Relaxed surfaces of LaGaO3 (R-3c)

Miller indices refer to the conventional cell with roughly a = 5.6 Å, c = 13.5 Å. A slab's termination, or an adsorbate's site, needn't be the most stable one. Unless it was free, the lattice is the bulk crystal's, which may come from another functional.

A (12-32) slab (12 Ga, 12 La and 36 O atoms), relaxed in r2SCAN+rVV10:
60
Lattice="7.7606 0 0 -3.7635 8.641 0 0 0 26.0934" pbc="T T F"
O -0.838 4.12 7.394
La -1.65 6.122 7.943
O 4.213 1.802 8.248
O -0.168 7.678 8.67
Ga 0.131 3.593 8.79
O -3.433 8.002 8.753
Ga 3.803 3.409 8.906
O 1.935 3.297 8.965
La 5.825 0.464 9.235
O 4.43 5.111 9.201
La 2.096 0.799 9.562
O -0.133 5.074 9.918
O -0.433 2.258 9.995
O 2.083 6.799 10.258
Ga 0.138 6.925 10.448
Ga 4.002 6.932 10.361
O -1.842 6.966 10.737
O 3.957 3.035 10.76
O 4.124 0.183 11.021
La 5.835 4.376 11.406
La 2.005 4.452 11.362
O 3.808 8.556 11.515
O 1.904 1.646 11.877
Ga -0.036 1.753 12.044
O 3.813 5.851 12.063
Ga 3.886 1.744 12.166
O 0.268 6.362 12.347
O 5.819 1.881 12.418
O 0.197 3.609 12.657
La 2.067 7.847 13.025
La -1.912 7.781 13.068
O 3.722 3.378 13.436
O 3.651 0.625 13.746
O -1.9 5.106 13.675
Ga 0.034 5.243 13.927
O 0.106 1.136 14.031
Ga 3.955 5.234 14.049
O 2.015 5.341 14.217
O 4.108 7.071 14.578
La 1.915 2.535 14.732
La 5.845 2.611 14.688
O -0.204 6.804 15.073
O -0.038 3.952 15.333
O 5.762 0.021 15.356
Ga 3.782 0.062 15.645
Ga 7.678 0.055 15.733
O 1.837 0.188 15.835
O 4.352 4.729 16.098
O 4.052 1.913 16.175
La 1.824 6.188 16.532
O -0.511 1.876 16.892
La -1.906 6.523 16.858
O 1.984 3.69 17.129
Ga 0.116 3.578 17.187
Ga 3.788 3.394 17.304
O 3.588 7.626 17.34
O 0.324 7.95 17.424
O -0.294 5.185 17.846
La 5.57 0.865 18.15
O 4.758 2.867 18.699

A (02-21) slab (20 Ga, 20 La and 60 O atoms), relaxed in r2SCAN+rVV10:
100
Lattice="5.5151 0 0 0 18.0251 0 0 0 27.3927" pbc="T T F"
O 3.038 2.902 7.938
O 4.672 7.924 8.046
O 1.94 16.861 8.01
La 5.299 3.177 8.123
O 1.318 5.208 8.416
Ga 0.015 6.468 8.614
O 4.395 14.554 8.648
Ga 2.779 15.388 8.64
La 2.729 0.767 9.032
O 5.16 0.844 8.956
La 0.015 9.843 9.029
O 2.298 9.535 9.108
O 4.193 5.267 9.175
O 1.407 14.38 9.397
Ga 2.642 4.117 9.452
Ga 5.391 13.223 9.646
O 4.165 11.783 9.718
O 1.216 2.883 9.978
La 0.099 16.426 9.974
La 2.888 7.455 10.084
O 0.49 7.2 10.301
O 3.231 16.316 10.288
O 4.065 2.937 10.447
O 1.234 11.902 10.369
Ga 2.743 10.679 10.587
Ga 5.464 1.584 10.795
O 1.452 0.354 11.036
O 4.279 9.362 11.016
O 2.365 4.956 11.25
La 5.484 4.876 11.446
O 5.06 13.842 11.419
La 2.661 13.857 11.437
O 4.158 0.432 11.634
O 1.464 9.444 11.675
Ga 0.031 8.163 11.977
Ga 2.719 17.151 11.971
O 1.181 15.921 12.142
O 4.012 6.937 12.235
La 2.729 2.454 12.445
La 5.504 11.41 12.443
O 3.098 11.505 12.414
O 0.33 2.391 12.547
O 1.264 6.972 12.921
O 3.944 15.978 12.922
Ga 2.728 5.73 13.086
Ga 5.447 14.756 13.097
O 4.155 4.436 13.386
O 1.411 13.483 13.493
La 2.712 8.979 13.696
O 5.101 8.979 13.696
O 2.292 17.992 13.696
La 5.426 17.992 13.696
O 1.411 4.475 13.9
O 4.155 13.522 14.007
Ga 5.447 3.202 14.295
Ga 2.728 12.228 14.307
O 3.944 1.98 14.471
O 1.264 10.986 14.471
O 0.33 15.567 14.846
La 2.729 15.504 14.947
O 3.098 6.453 14.979
La 5.504 6.548 14.95
O 4.012 11.021 15.158
O 1.181 2.037 15.25
Ga 2.719 0.807 15.422
Ga 0.031 9.795 15.416
O 1.464 8.514 15.717
O 4.158 17.526 15.759
La 5.484 13.082 15.947
La 2.661 4.101 15.956
O 5.06 4.116 15.974
O 2.365 13.002 16.142
O 4.279 8.596 16.377
O 1.452 17.604 16.357
Ga 5.464 16.374 16.598
Ga 2.743 7.279 16.806
O 4.065 15.021 16.946
O 1.234 6.056 17.024
O 3.231 1.642 17.104
O 0.49 10.758 17.091
La 2.888 10.503 17.309
La 0.099 1.532 17.418
O 1.216 15.075 17.415
Ga 5.391 4.735 17.746
O 4.165 6.175 17.675
Ga 2.642 13.841 17.941
O 1.407 3.578 17.996
O 4.193 12.691 18.218
O 2.298 8.423 18.285
La 0.015 8.115 18.364
O 5.16 17.114 18.436
La 2.729 17.191 18.36
O 4.395 3.404 18.745
Ga 2.779 2.57 18.753
Ga 0.015 11.49 18.778
O 1.318 12.75 18.977
O 4.672 10.034 19.346
La 5.299 14.781 19.27
O 1.94 1.097 19.383
O 3.038 15.056 19.454

A (10-11) slab (12 Ga, 12 La and 36 O atoms), relaxed in r2SCAN+rVV10:
60
Lattice="5.5151 0 0 0 9.425 0 0 0 29.1261" pbc="T T F"
La 0.061 3.128 7.812
O 4.763 5.288 7.839
O 2.37 3.287 8.069
O 0.978 0.927 8.216
Ga 2.529 1.628 9.069
Ga 0.046 6.212 9.132
O 1.498 7.165 9.64
O 4.337 2.399 9.652
La 2.876 4.717 9.91
La 5.506 0.032 10.085
O 3.101 0.089 10.094
O 0.44 4.665 10.184
O 4.268 6.921 10.278
O 1.545 2.259 10.552
Ga 2.726 7.841 11.035
Ga 5.506 3.109 11.264
O 3.88 3.935 11.959
O 1.246 8.685 12.05
O 5.137 1.504 12.302
O 2.415 6.241 12.267
La 2.741 1.496 12.409
La 5.511 6.228 12.363
O 3.99 8.45 12.504
O 1.097 3.809 12.727
Ga 2.718 4.646 13.4
Ga 5.471 9.355 13.41
O 4.3 5.445 14.273
O 1.427 0.819 14.361
O 0.277 7.77 14.542
La 2.722 7.771 14.456
O 3.034 3.076 14.584
La 5.48 3.075 14.67
O 4.184 0.602 14.765
O 1.542 5.401 14.853
Ga 2.714 1.491 15.716
Ga 5.475 6.2 15.726
O 3.855 7.037 16.399
O 1.233 2.396 16.622
La 5.498 9.35 16.717
La 2.754 4.618 16.763
O 2.38 9.342 16.824
O 5.172 4.605 16.859
O 4.003 2.161 17.076
O 1.123 6.911 17.167
Ga 2.748 7.737 17.862
Ga 5.483 3.005 18.091
O 4.303 8.587 18.575
O 1.511 3.925 18.848
O 3.198 6.181 18.942
O 0.343 1.332 19.032
La 2.748 1.389 19.041
La 0.118 6.129 19.216
O 4.256 3.681 19.486
O 1.58 8.448 19.474
Ga 2.804 4.634 19.994
Ga 5.287 9.218 20.057
O 3.736 0.494 20.91
O 5.127 7.559 21.058
O 2.006 5.558 21.287
La 2.819 7.719 21.315

A (11-20) slab (12 Ga, 12 La and 36 O atoms), relaxed in r2SCAN+rVV10 with the first 24 atoms held:
60
Lattice="5.46 0 0 -0.1107 7.7599 0 0 0 31.8547" pbc="T T F"
O 3.928 0.233 13.004
O 1.477 3.647 13.004
O 1.198 0.233 13.335
O 4.207 3.647 13.335
O 2.647 5.82 14.218
Ga 2.73 0 14.549
La -0.028 1.94 14.549
Ga 2.675 3.88 14.549
La -0.083 5.82 14.549
O 2.702 1.94 14.879
O 1.143 4.112 15.762
O 4.151 7.527 15.762
O 3.873 4.112 16.093
O 1.421 7.527 16.093
O -0.028 1.94 16.976
Ga 0 0 17.306
La 2.702 1.94 17.306
Ga -0.055 3.88 17.306
La 2.647 5.82 17.306
O -0.083 5.82 17.637
O 3.928 0.233 18.52
O 1.477 3.647 18.52
O 1.198 0.233 18.85
O 4.207 3.647 18.85
O 0.953 0.051 8.036
O 4.452 3.829 8.036
O 2.647 5.82 8.797
La -0.083 5.82 8.92
La -0.028 1.94 9.017
Ga 2.883 3.92 9.082
Ga 2.411 7.72 9.082
O 2.702 1.94 9.178
O 1.149 4.02 10.105
O 4.145 7.619 10.105
O 3.813 4.03 10.729
O 1.48 7.61 10.729
O -0.028 1.94 11.473
Ga 5.448 0.014 11.781
La 2.702 1.94 11.767
Ga -0.043 3.866 11.781
La 2.647 5.82 11.804
O -0.083 5.82 12.056
O 2.647 5.82 19.799
Ga 2.718 0.014 20.074
La -0.028 1.94 20.088
Ga 2.687 3.866 20.074
La -0.083 5.82 20.051
O 2.702 1.94 20.382
O 1.084 4.03 21.126
O 4.21 7.61 21.126
O 3.879 4.02 21.75
O 1.415 7.619 21.75
O -0.028 1.94 22.677
La 2.702 1.94 22.838
Ga 0.153 3.92 22.773
Ga 5.141 7.72 22.773
La 2.647 5.82 22.935
O -0.083 5.82 23.058
O 3.683 0.051 23.819
O 1.722 3.829 23.819

A (10-14) slab (12 Ga, 12 La and 36 O atoms), relaxed in r2SCAN+rVV10 with the first 24 atoms held:
60
Lattice="5.5151 0 0 0 7.7606 0 0 0 31.691" pbc="T T F"
O 3.971 0.138 12.952
O 1.544 4.018 12.952
O 4.302 3.548 13.279
O 1.213 7.428 13.279
La 0 1.823 14.481
O 2.427 1.823 14.481
Ga 2.758 3.763 14.481
La 0 5.704 14.481
O 3.088 5.704 14.481
Ga 2.758 7.644 14.481
O 4.302 0.099 15.682
O 1.213 3.979 15.682
O 3.971 3.509 16.009
O 1.544 7.389 16.009
O 0.331 1.784 17.21
La 2.758 1.784 17.21
Ga 0 3.724 17.21
La 2.758 5.665 17.21
O 5.184 5.665 17.21
Ga 0 7.605 17.21
O 3.971 0.06 18.412
O 1.544 3.94 18.412
O 4.302 3.47 18.739
O 1.213 7.35 18.739
O 4.552 3.782 8.026
O 0.963 7.662 8.026
La 0.043 1.923 8.99
O 2.573 1.911 9.011
O 2.942 5.791 9.011
La 5.472 5.804 8.99
Ga 2.975 3.823 9.058
Ga 2.54 7.704 9.058
O 4.292 0.103 10.075
O 1.223 3.984 10.075
O 3.916 3.668 10.693
O 1.599 7.549 10.693
O 0.28 1.871 11.716
Ga 0.013 3.808 11.737
O 5.235 5.751 11.716
Ga 5.502 7.689 11.737
La 2.748 1.867 11.756
La 2.767 5.747 11.756
La 0.009 1.741 19.935
La 5.506 5.621 19.935
O 2.477 1.737 19.975
Ga 2.771 3.68 19.954
O 3.038 5.617 19.975
Ga 2.744 7.56 19.954
O 1.158 3.82 20.998
O 4.357 7.7 20.998
O 3.98 3.504 21.617
O 1.535 7.385 21.617
Ga 0.217 3.665 22.633
Ga 5.298 7.545 22.633
O 0.185 1.697 22.68
La 2.715 1.684 22.701
La 2.8 5.565 22.701
O 5.33 5.577 22.68
O 1.795 3.706 23.665
O 3.72 7.587 23.665
